Relaxed crystal structures

SrCrF6 (P-1), relaxed in r2SCAN+U:
{"group": "P-1", "cell": {"a": 4.582, "b": 4.712, "c": 4.736, "alpha": 98.28, "beta": 98.31, "gamma": 98.47}, "sites": [["Sr", "1a", 0, 0, 0], ["Cr", "1h", 0.5, 0.5, 0.5], ["F", "2i", 0.1865, 0.5714, 0.2576], ["F", "2i", 0.2548, 0.191, 0.5716], ["F", "2i", 0.4271, 0.7491, 0.8135]]}

LaCrF6 (R-3), relaxed in r2SCAN+U:
{"group": "R-3", "cell": {"a": 6.923, "c": 6.808}, "sites": [["La", "3a", 0, 0, 0], ["Cr", "3b", 0, 0, 0.5], ["F", "18f", 0.1688, -0.0693, 0.6779]]}

YCrF6 (R-3), relaxed in r2SCAN+U:
{"group": "R-3", "cell": {"a": 6.674, "c": 6.637}, "sites": [["Y", "3a", 0, 0, 0], ["Cr", "3b", 0, 0, 0.5], ["F", "18f", 0.1768, -0.0642, 0.6857]]}

BiCrF6 (R-3), relaxed in r2SCAN+U:
{"group": "R-3", "cell": {"a": 6.817, "c": 6.729}, "sites": [["Bi", "3a", 0, 0, 0], ["Cr", "3b", 0, 0, 0.5], ["F", "18f", 0.1739, -0.0649, 0.6815]]}

LuCrF6 (R-3), relaxed in r2SCAN+U:
{"group": "R-3", "cell": {"a": 6.607, "c": 6.596}, "sites": [["Lu", "3a", 0, 0, 0], ["Cr", "3b", 0, 0, 0.5], ["F", "18f", 0.1792, -0.0625, 0.6877]]}
